Relaxed surfaces of SrRh4As12 (Im-3)

Miller indices refer to the conventional cell with roughly a = 8.7 Å. A slab's termination, or an adsorbate's site, needn't be the most stable one. Unless it was free, the lattice is the bulk crystal's, which may come from another functional.

A (100) slab (24 As, 8 Rh and 2 Sr atoms), relaxed in r2SCAN with the first 17 atoms held:
34
Lattice="8.6044 0 0 0 8.6044 0 0 0 22.7326" pbc="T T F"
As 3.072 0 6.604
As 5.533 0 6.604
As 4.302 3.091 6.612
As 4.302 5.513 6.612
Rh 2.217 2.128 7.472
Rh 6.388 2.128 7.472
Rh 2.217 6.477 7.472
Rh 6.388 6.477 7.472
As 0 1.272 8.192
As 1.288 4.302 8.209
As 7.316 4.302 8.209
As 0 7.333 8.192
As 3.03 1.288 9.48
As 5.574 1.288 9.48
Sr 4.302 4.302 9.48
As 3.03 7.316 9.48
As 5.574 7.316 9.48
As 0 1.287 10.751
As 1.265 4.302 10.77
As 7.339 4.302 10.77
As 0 7.317 10.751
Rh 2.15 2.168 11.626
Rh 6.455 2.168 11.626
Rh 2.15 6.437 11.626
Rh 6.455 6.437 11.626
As 4.302 3.129 12.348
As 4.302 5.475 12.348
As 3.094 0 12.5
As 5.51 0 12.5
Sr 0 0 13.64
As 1.262 3.056 13.817
As 7.342 3.056 13.817
As 1.262 5.549 13.817
As 7.342 5.549 13.817

A (100) slab (24 As, 8 Rh and 2 Sr atoms), relaxed in r2SCAN with the first 17 atoms held:
34
Lattice="8.6044 0 0 0 8.6044 0 0 0 22.7326" pbc="T T F"
As 1.262 3.056 6.418
As 7.342 3.056 6.418
As 1.262 5.549 6.418
As 7.342 5.549 6.418
Sr 0 0 6.566
As 3.091 0 7.716
As 5.513 0 7.716
As 4.302 3.128 7.884
As 4.302 5.477 7.884
Rh 2.151 2.151 8.601
Rh 6.453 2.151 8.601
Rh 2.151 6.453 8.601
Rh 6.453 6.453 8.601
As 0 1.272 9.464
As 1.288 4.302 9.48
As 7.316 4.302 9.48
As 0 7.333 9.464
As 3.028 1.254 10.707
As 5.577 1.254 10.707
As 3.028 7.35 10.707
As 5.577 7.35 10.707
Sr 4.302 4.302 10.762
As 0 1.251 12.056
As 1.263 4.302 12.093
As 7.341 4.302 12.093
As 0 7.353 12.056
Rh 2.222 2.114 12.739
Rh 6.382 2.114 12.739
Rh 2.222 6.491 12.739
Rh 6.382 6.491 12.739
As 3.072 0 13.596
As 5.532 0 13.596
As 4.302 3.086 13.597
As 4.302 5.518 13.597

A (100) slab with H added as an adsorbate (24 As, 1 H, 8 Rh and 2 Sr atoms), relaxed in r2SCAN with the first 17 atoms held:
35
Lattice="8.6044 0 0 0 8.6044 0 0 0 22.7326" pbc="T T F"
As 3.072 0 6.604
As 5.533 0 6.604
As 4.302 3.091 6.612
As 4.302 5.513 6.612
Rh 2.217 2.128 7.472
Rh 6.388 2.128 7.472
Rh 2.217 6.477 7.472
Rh 6.388 6.477 7.472
As 0 1.272 8.192
As 1.288 4.302 8.209
As 7.316 4.302 8.209
As 0 7.333 8.192
As 3.03 1.288 9.48
As 5.574 1.288 9.48
Sr 4.302 4.302 9.48
As 3.03 7.316 9.48
As 5.574 7.316 9.48
As 0.009 1.278 10.748
As 0.009 7.327 10.748
As 1.275 4.302 10.77
As 7.345 4.302 10.773
Rh 2.156 2.156 11.597
Rh 6.471 2.168 11.63
Rh 2.156 6.449 11.597
Rh 6.471 6.436 11.63
As 4.3 3.123 12.347
As 4.3 5.482 12.347
As 5.558 0 12.548
As 3 0 12.703
Sr 0.103 0 13.691
As 7.358 3.046 13.802
As 1.286 3.053 13.796
As 1.286 5.552 13.796
As 7.358 5.559 13.802
H 5.85 0 14.067

A (100) slab with H added as an adsorbate (24 As, 1 H, 8 Rh and 2 Sr atoms), relaxed in r2SCAN with the first 17 atoms held:
35
Lattice="8.6044 0 0 0 8.6044 0 0 0 22.7326" pbc="T T F"
As 1.262 3.056 6.418
As 7.342 3.056 6.418
As 1.262 5.549 6.418
As 7.342 5.549 6.418
Sr 0 0 6.566
As 3.091 0 7.716
As 5.513 0 7.716
As 4.302 3.128 7.884
As 4.302 5.477 7.884
Rh 2.151 2.151 8.601
Rh 6.453 2.151 8.601
Rh 2.151 6.453 8.601
Rh 6.453 6.453 8.601
As 0 1.272 9.464
As 1.288 4.302 9.48
As 7.316 4.302 9.48
As 0 7.333 9.464
As 3.015 1.27 10.703
As 5.57 1.25 10.71
As 3.015 7.334 10.703
As 5.57 7.354 10.71
Sr 4.348 4.302 10.774
As 0.003 1.247 12.066
As 1.273 4.302 12.061
As 7.346 4.302 12.112
As 0.003 7.357 12.066
Rh 2.223 2.127 12.739
Rh 6.382 2.1 12.737
Rh 2.223 6.478 12.739
Rh 6.382 6.505 12.737
As 3.112 0 13.645
As 4.295 3.071 13.61
As 4.295 5.533 13.61
As 5.648 0 13.692
H 2.78 0 15.13

A (100) slab with O2H added as an adsorbate (24 As, 1 H, 2 O, 8 Rh and 2 Sr atoms), relaxed in r2SCAN with the first 17 atoms held:
37
Lattice="8.6044 0 0 0 8.6044 0 0 0 22.7326" pbc="T T F"
As 3.072 0 6.604
As 5.533 0 6.604
As 4.302 3.091 6.612
As 4.302 5.513 6.612
Rh 2.217 2.128 7.472
Rh 6.388 2.128 7.472
Rh 2.217 6.477 7.472
Rh 6.388 6.477 7.472
As 0 1.272 8.192
As 1.288 4.302 8.209
As 7.316 4.302 8.209
As 0 7.333 8.192
As 3.03 1.288 9.48
As 5.574 1.288 9.48
Sr 4.302 4.302 9.48
As 3.03 7.316 9.48
As 5.574 7.316 9.48
As 0.01 1.271 10.767
As 1.272 4.295 10.768
As 7.344 4.306 10.775
As 0.015 7.327 10.754
Rh 2.159 2.162 11.597
Rh 2.169 6.425 11.588
Rh 6.477 6.454 11.646
Rh 6.47 2.164 11.652
As 4.303 3.128 12.347
As 4.311 5.478 12.342
As 5.545 0.009 12.506
As 3.058 8.592 12.617
As 1.3 3.024 13.806
As 7.391 3.116 13.781
As 1.331 5.522 13.797
As 7.393 5.58 13.803
Sr 0.238 8.483 13.769
O 5.44 0.022 14.39
O 6.721 0.356 15.036
H 6.625 1.332 15.127

A (100) slab (24 As, 8 Rh and 2 Sr atoms), relaxed in RPBE with the first 17 atoms held:
34
Lattice="8.7298 0 0 0 8.7298 0 0 0 22.8327" pbc="T T F"
As 1.284 3.098 6.419
As 7.446 3.098 6.419
As 1.284 5.632 6.419
As 7.446 5.632 6.419
Sr 0 0 6.61
As 3.137 0 7.767
As 5.593 0 7.767
As 4.365 3.165 7.898
As 4.365 5.565 7.898
Rh 2.182 2.182 8.632
Rh 6.547 2.182 8.632
Rh 2.182 6.547 8.632
Rh 6.547 6.547 8.632
As 0 1.297 9.505
As 1.309 4.365 9.518
As 7.42 4.365 9.518
As 0 7.433 9.505
As 3.068 1.272 10.769
As 5.662 1.272 10.769
Sr 4.365 4.365 10.821
As 3.068 7.457 10.769
As 5.662 7.457 10.769
As 0 1.276 12.138
As 0 7.454 12.138
As 1.285 4.365 12.178
As 7.445 4.365 12.178
Rh 2.253 2.148 12.832
Rh 6.477 2.148 12.832
Rh 2.253 6.581 12.832
Rh 6.477 6.581 12.832
As 3.115 0 13.688
As 5.614 0 13.688
As 4.365 3.125 13.701
As 4.365 5.605 13.701

A (100) slab with O added as an adsorbate (24 As, 1 O, 8 Rh and 2 Sr atoms), relaxed in RPBE with the first 17 atoms held:
35
Lattice="8.7298 0 0 0 8.7298 0 0 0 22.8327" pbc="T T F"
As 3.116 0 6.613
As 5.613 0 6.613
As 4.365 3.13 6.605
As 4.365 5.6 6.605
Rh 2.248 2.163 7.476
Rh 6.482 2.163 7.476
Rh 2.248 6.566 7.476
Rh 6.482 6.566 7.476
As 0 1.297 8.208
As 1.309 4.365 8.221
As 7.42 4.365 8.221
As 0 7.433 8.208
As 3.068 1.309 9.518
As 5.662 1.309 9.518
Sr 4.365 4.365 9.518
As 3.068 7.42 9.518
As 5.662 7.42 9.518
As 0 1.317 10.826
As 1.287 4.363 10.839
As 7.443 4.363 10.839
As 0 7.427 10.801
Rh 2.196 2.2 11.691
Rh 6.533 2.2 11.691
Rh 2.179 6.542 11.696
Rh 6.551 6.542 11.696
As 4.365 3.199 12.44
As 4.365 5.602 12.407
As 3.136 0.009 12.563
As 5.594 0.009 12.563
Sr 0 0.018 13.72
As 1.243 5.554 13.877
As 7.487 5.554 13.877
As 1.736 3.066 14.055
As 6.994 3.066 14.055
O 0 2.417 14.498

A (100) slab with O added as an adsorbate (24 As, 1 O, 8 Rh and 2 Sr atoms), relaxed in RPBE with the first 17 atoms held:
35
Lattice="8.7298 0 0 0 8.7298 0 0 0 22.8327" pbc="T T F"
As 3.116 0 6.613
As 5.613 0 6.613
As 4.365 3.13 6.605
As 4.365 5.6 6.605
Rh 2.248 2.163 7.476
Rh 6.482 2.163 7.476
Rh 2.248 6.566 7.476
Rh 6.482 6.566 7.476
As 0 1.297 8.208
As 1.309 4.365 8.221
As 7.42 4.365 8.221
As 0 7.433 8.208
As 3.068 1.309 9.518
As 5.662 1.309 9.518
Sr 4.365 4.365 9.518
As 3.068 7.42 9.518
As 5.662 7.42 9.518
As 8.721 1.29 10.818
As 1.269 4.365 10.818
As 7.434 4.365 10.832
As 8.721 7.44 10.818
Rh 2.175 2.195 11.664
Rh 6.535 2.185 11.673
Rh 2.175 6.534 11.664
Rh 6.535 6.544 11.673
As 4.355 3.162 12.408
As 4.355 5.568 12.408
As 3.042 0 12.689
As 5.705 0 12.767
As 1.234 3.122 13.844
As 1.234 5.608 13.844
As 7.394 3.094 13.898
As 7.394 5.636 13.898
Sr 0.061 0 14.084
O 2.391 0 14.305

A (100) slab (24 As, 8 Rh and 2 Sr atoms), relaxed in RPBE with the first 17 atoms held:
34
Lattice="8.7298 0 0 0 8.7298 0 0 0 22.8327" pbc="T T F"
As 3.116 0 6.613
As 5.613 0 6.613
As 4.365 3.13 6.605
As 4.365 5.6 6.605
Rh 2.248 2.163 7.476
Rh 6.482 2.163 7.476
Rh 2.248 6.566 7.476
Rh 6.482 6.566 7.476
As 0 1.297 8.208
As 1.309 4.365 8.221
As 7.42 4.365 8.221
As 0 7.433 8.208
As 3.068 1.309 9.518
As 5.662 1.309 9.518
Sr 4.365 4.365 9.518
As 3.068 7.42 9.518
As 5.662 7.42 9.518
As 0 1.317 10.798
As 1.289 4.367 10.836
As 7.441 4.367 10.836
As 0 7.417 10.802
Rh 2.178 2.199 11.691
Rh 6.552 2.199 11.691
Rh 2.178 6.534 11.694
Rh 6.552 6.534 11.694
As 4.365 3.164 12.45
As 4.365 5.564 12.452
As 3.138 0 12.55
As 5.592 0 12.55
Sr 0 0.017 13.69
As 1.287 3.1 13.911
As 7.443 3.1 13.911
As 1.286 5.633 13.913
As 7.444 5.633 13.913

A (100) slab with CO added as an adsorbate (24 As, 1 C, 1 O, 8 Rh and 2 Sr atoms), relaxed in RPBE with the first 17 atoms held:
36
Lattice="8.7298 0 0 0 8.7298 0 0 0 22.8327" pbc="T T F"
As 1.284 3.098 6.419
As 7.446 3.098 6.419
As 1.284 5.632 6.419
As 7.446 5.632 6.419
Sr 0 0 6.61
As 3.137 0 7.767
As 5.593 0 7.767
As 4.365 3.165 7.898
As 4.365 5.565 7.898
Rh 2.182 2.182 8.632
Rh 6.547 2.182 8.632
Rh 2.182 6.547 8.632
Rh 6.547 6.547 8.632
As 0 1.297 9.505
As 1.309 4.365 9.518
As 7.42 4.365 9.518
As 0 7.433 9.505
As 3.109 7.468 10.745
As 3.09 1.289 10.759
As 5.678 1.268 10.781
Sr 4.389 4.384 10.836
As 5.691 7.45 10.792
As 0.01 1.304 12.146
As 7.46 4.363 12.142
As 0.042 7.492 12.123
As 1.294 4.377 12.169
Rh 2.26 2.168 12.82
Rh 6.49 2.183 12.83
Rh 2.264 6.596 12.8
Rh 6.559 6.583 13.003
As 3.14 0.018 13.638
As 4.374 3.139 13.713
As 5.596 0.097 13.794
As 4.299 5.606 13.753
C 7.259 6.217 14.742
O 7.691 6.028 15.797

A (100) slab with CO added as an adsorbate (24 As, 1 C, 1 O, 8 Rh and 2 Sr atoms), relaxed in RPBE with the first 17 atoms held:
36
Lattice="8.7298 0 0 0 8.7298 0 0 0 22.8327" pbc="T T F"
As 3.116 0 6.613
As 5.613 0 6.613
As 4.365 3.13 6.605
As 4.365 5.6 6.605
Rh 2.248 2.163 7.476
Rh 6.482 2.163 7.476
Rh 2.248 6.566 7.476
Rh 6.482 6.566 7.476
As 0 1.297 8.208
As 1.309 4.365 8.221
As 7.42 4.365 8.221
As 0 7.433 8.208
As 3.068 1.309 9.518
As 5.662 1.309 9.518
Sr 4.365 4.365 9.518
As 3.068 7.42 9.518
As 5.662 7.42 9.518
As 0 1.31 10.801
As 1.288 4.365 10.833
As 7.442 4.365 10.833
As 0 7.419 10.803
Rh 2.177 2.197 11.692
Rh 6.552 2.197 11.692
Rh 2.178 6.532 11.694
Rh 6.552 6.532 11.694
As 4.365 5.563 12.446
As 3.141 0 12.543
As 5.589 0 12.543
As 4.365 3.165 12.45
Sr 0 0.03 13.743
As 1.287 3.106 13.905
As 7.443 3.106 13.905
As 1.282 5.639 13.911
As 7.448 5.639 13.911
C 8.703 0.998 16.455
O 8.692 1.421 17.515

A (100) slab (36 As, 12 Rh and 3 Sr atoms), relaxed in r2SCAN with the first 17 atoms held:
51
Lattice="8.6044 0 0 0 8.6044 0 0 0 27.0349" pbc="T T F"
As 0 1.272 12.019
As 1.288 4.302 12.002
As 7.316 4.302 12.002
As 0 7.333 12.019
Rh 2.151 2.151 12.882
Rh 6.453 2.151 12.882
Rh 2.151 6.453 12.882
Rh 6.453 6.453 12.882
As 4.302 3.03 13.745
As 4.302 5.574 13.745
As 3.014 0 13.761
As 5.59 0 13.761
Sr 0 0 15.033
As 1.272 3.014 15.033
As 7.333 3.014 15.033
As 1.272 5.59 15.033
As 7.333 5.59 15.033
As 3.06 0 7.86
As 5.545 0 7.86
As 4.302 3.086 7.911
As 4.302 5.518 7.911
Rh 2.225 2.112 8.757
Rh 6.379 2.112 8.757
Rh 2.225 6.493 8.757
Rh 6.379 6.493 8.757
As 0 1.249 9.416
As 1.27 4.302 9.366
As 7.334 4.302 9.366
As 0 7.355 9.416
As 3.026 1.262 10.77
As 5.579 1.262 10.77
Sr 4.302 4.302 10.795
As 3.026 7.343 10.77
As 5.579 7.343 10.77
As 3.032 0 16.339
As 5.572 0 16.339
As 4.302 3.027 16.313
As 4.302 5.578 16.313
Rh 2.15 2.144 17.117
Rh 6.454 2.144 17.117
Rh 2.15 6.461 17.117
Rh 6.454 6.461 17.117
As 0 1.195 17.933
As 0 7.409 17.933
As 1.24 4.302 18.147
As 7.365 4.302 18.147
As 3.033 1.255 19.323
As 5.572 1.255 19.323
Sr 4.302 4.302 19.268
As 3.033 7.35 19.323
As 5.572 7.35 19.323

A (110) slab (24 As, 8 Rh and 2 Sr atoms), relaxed in r2SCAN with the first 14 atoms held:
34
Lattice="7.4517 0 0 -2.4839 7.0255 0 0 0 26.6692" pbc="T T F"
As 3.49 1.244 11.063
As 4.958 3.321 11.063
Rh 1.242 1.756 11.974
As 1.478 4.224 11.963
Rh 3.726 5.269 11.974
As -1.478 6.314 11.986
As 4.977 0.192 12.885
As 6.446 2.269 12.885
As -0.009 5.276 13.784
As 2.474 1.942 14.117
As 3.962 4.045 14.117
Sr 0 0 15.016
Rh 3.726 0 15.016
Rh -1.242 3.513 15.016
As 4.824 1.858 7.847
As 1.536 0.446 7.991
As 5.059 5.428 7.991
Sr 2.395 3.575 8.738
Rh 3.762 0.063 9.071
Rh 6.162 3.458 9.071
As 0.054 1.515 9.778
As 3.557 6.47 9.778
As 0.018 5.256 10.114
As 0.99 3.023 15.895
As 2.448 5.084 15.895
As 5.001 1.733 16.39
As -1.435 4.734 17.175
As 0.026 6.8 17.175
Rh 1.279 1.794 17.818
Rh 3.703 5.222 17.818
As 6.576 0.619 17.973
As 3.457 2.825 18.104
As 0.102 3.681 18.857
As 1.532 5.702 18.857

A (310) slab (48 As, 16 Rh and 4 Sr atoms), relaxed in r2SCAN with the first 23 atoms held:
68
Lattice="8.6044 0 0 -4.3022 13.6048 0 0 0 26.5918" pbc="T T F"
As 0 13.064 11.236
As 1.288 3.927 11.384
As 7.316 3.927 11.384
As 4.302 8.427 11.544
Rh 2.151 0 12.343
Rh 6.453 0 12.343
As 4.302 5.178 13.142
As -1.288 9.677 13.301
As 1.288 9.677 13.301
As 0 0.541 13.45
As -1.272 6.395 13.565
As 1.272 6.395 13.565
Rh 2.151 4.081 13.703
Rh 6.453 4.081 13.703
Sr 4.302 10.884 13.703
As 3.03 1.768 13.842
As 5.574 1.768 13.842
As 4.302 7.622 13.957
As -1.288 12.09 14.105
As 1.288 12.09 14.105
As 0 2.985 14.265
Rh -2.151 8.163 15.064
Rh 2.151 8.163 15.064
As 0 2.542 7.926
As 3.052 6.937 7.853
As 5.552 6.937 7.853
As 3.115 3.668 8.259
As 5.49 3.668 8.259
Sr 0 8.106 8.308
As 0 4.916 8.45
Rh 2.121 1.457 8.497
Rh 6.484 1.457 8.497
As -3.073 12.742 8.475
As 3.073 12.742 8.475
As 3.051 9.361 8.678
As 5.554 9.361 8.678
As 4.302 0.349 8.866
Rh 2.16 5.454 9.681
Rh 6.445 5.454 9.681
As 0 10.677 10.298
As 1.264 1.502 10.644
As 7.341 1.502 10.644
As 4.302 6.026 10.713
As -3.024 11.84 10.82
As 3.024 11.84 10.82
Sr 4.302 2.718 11.03
Rh -2.155 9.53 11.024
Rh 2.155 9.53 11.024
As -1.272 7.234 11.144
As 1.272 7.234 11.144
As 3.046 4.358 15.996
As 5.558 4.358 15.996
As 4.302 13.359 15.97
As 3.056 0.885 16.257
As 5.548 0.885 16.257
As 0 8.734 16.277
Rh -2.123 12.205 16.27
Rh 2.123 12.205 16.27
Sr 0 5.588 16.516
As -3.104 9.983 16.478
As 3.104 9.983 16.478
As 0 2.231 16.706
As 0 11.116 16.832
As 3.04 6.739 16.915
As 5.565 6.739 16.915
Rh 2.295 2.724 17.506
Rh 6.309 2.724 17.506
As 4.302 2.888 18.629

A (301) slab (48 As, 16 Rh and 4 Sr atoms), relaxed in r2SCAN with the first 27 atoms held:
68
Lattice="8.6044 0 0 4.3022 13.6048 0 0 0 26.5608" pbc="T T F"
As 4.302 2.16 11.225
As 4.302 11.137 11.502
As 7.333 8.301 11.915
As 9.876 8.301 11.915
As 3.014 5.04 12.168
As 5.59 5.04 12.168
Rh 2.151 2.721 12.322
Rh 6.453 2.721 12.322
As 1.288 0.402 12.476
As 7.316 0.402 12.476
As 7.333 10.745 12.729
As 9.876 10.745 12.729
As 4.302 7.91 13.142
As 8.604 3.282 13.419
Sr 4.302 0 13.683
Rh 2.151 6.802 13.683
Rh 6.453 6.802 13.683
As 4.302 10.323 13.946
As 8.604 5.695 14.223
As 3.03 2.859 14.636
As 5.574 2.859 14.636
As 5.59 13.203 14.889
As 11.619 13.203 14.889
Rh 6.453 10.884 15.043
Rh 10.756 10.884 15.043
As 7.316 8.565 15.197
As 9.893 8.565 15.197
As 8.604 5.087 7.93
Sr 4.302 10.976 8.444
Rh 2.143 4.088 8.532
Rh 6.462 4.088 8.532
As 8.604 7.454 8.637
As 4.302 3.099 8.855
As 1.285 0.122 9.189
As 7.319 0.122 9.189
As 7.372 10.483 9.422
As 9.837 10.483 9.422
As 3.043 5.925 9.701
As 5.561 5.925 9.701
Rh 6.528 8.184 9.73
Rh 10.681 8.184 9.73
As 1.268 2.505 10.022
As 7.336 2.505 10.022
As 8.604 13.41 10.32
As 4.302 8.741 10.666
Sr 8.604 5.393 11.031
Rh 6.451 12.247 11.021
Rh 10.758 12.247 11.021
As 3.046 5.29 15.384
As 5.559 5.29 15.384
As 8.604 2.478 15.884
As 8.604 11.563 16.066
Rh 2.153 1.343 16.328
Rh 6.451 1.343 16.328
As 8.604 4.867 16.684
Sr 4.302 8.324 16.653
As 4.302 0.202 16.803
As 5.56 11.105 17.389
As 11.649 11.105 17.389
Rh 2.251 5.473 17.56
Rh 6.354 5.473 17.56
As 7.385 7.711 17.6
As 9.824 7.711 17.6
As 3.113 3.13 17.868
As 5.492 3.13 17.868
As 5.54 13.474 18.146
As 11.669 13.474 18.146
As 4.302 5.718 18.694
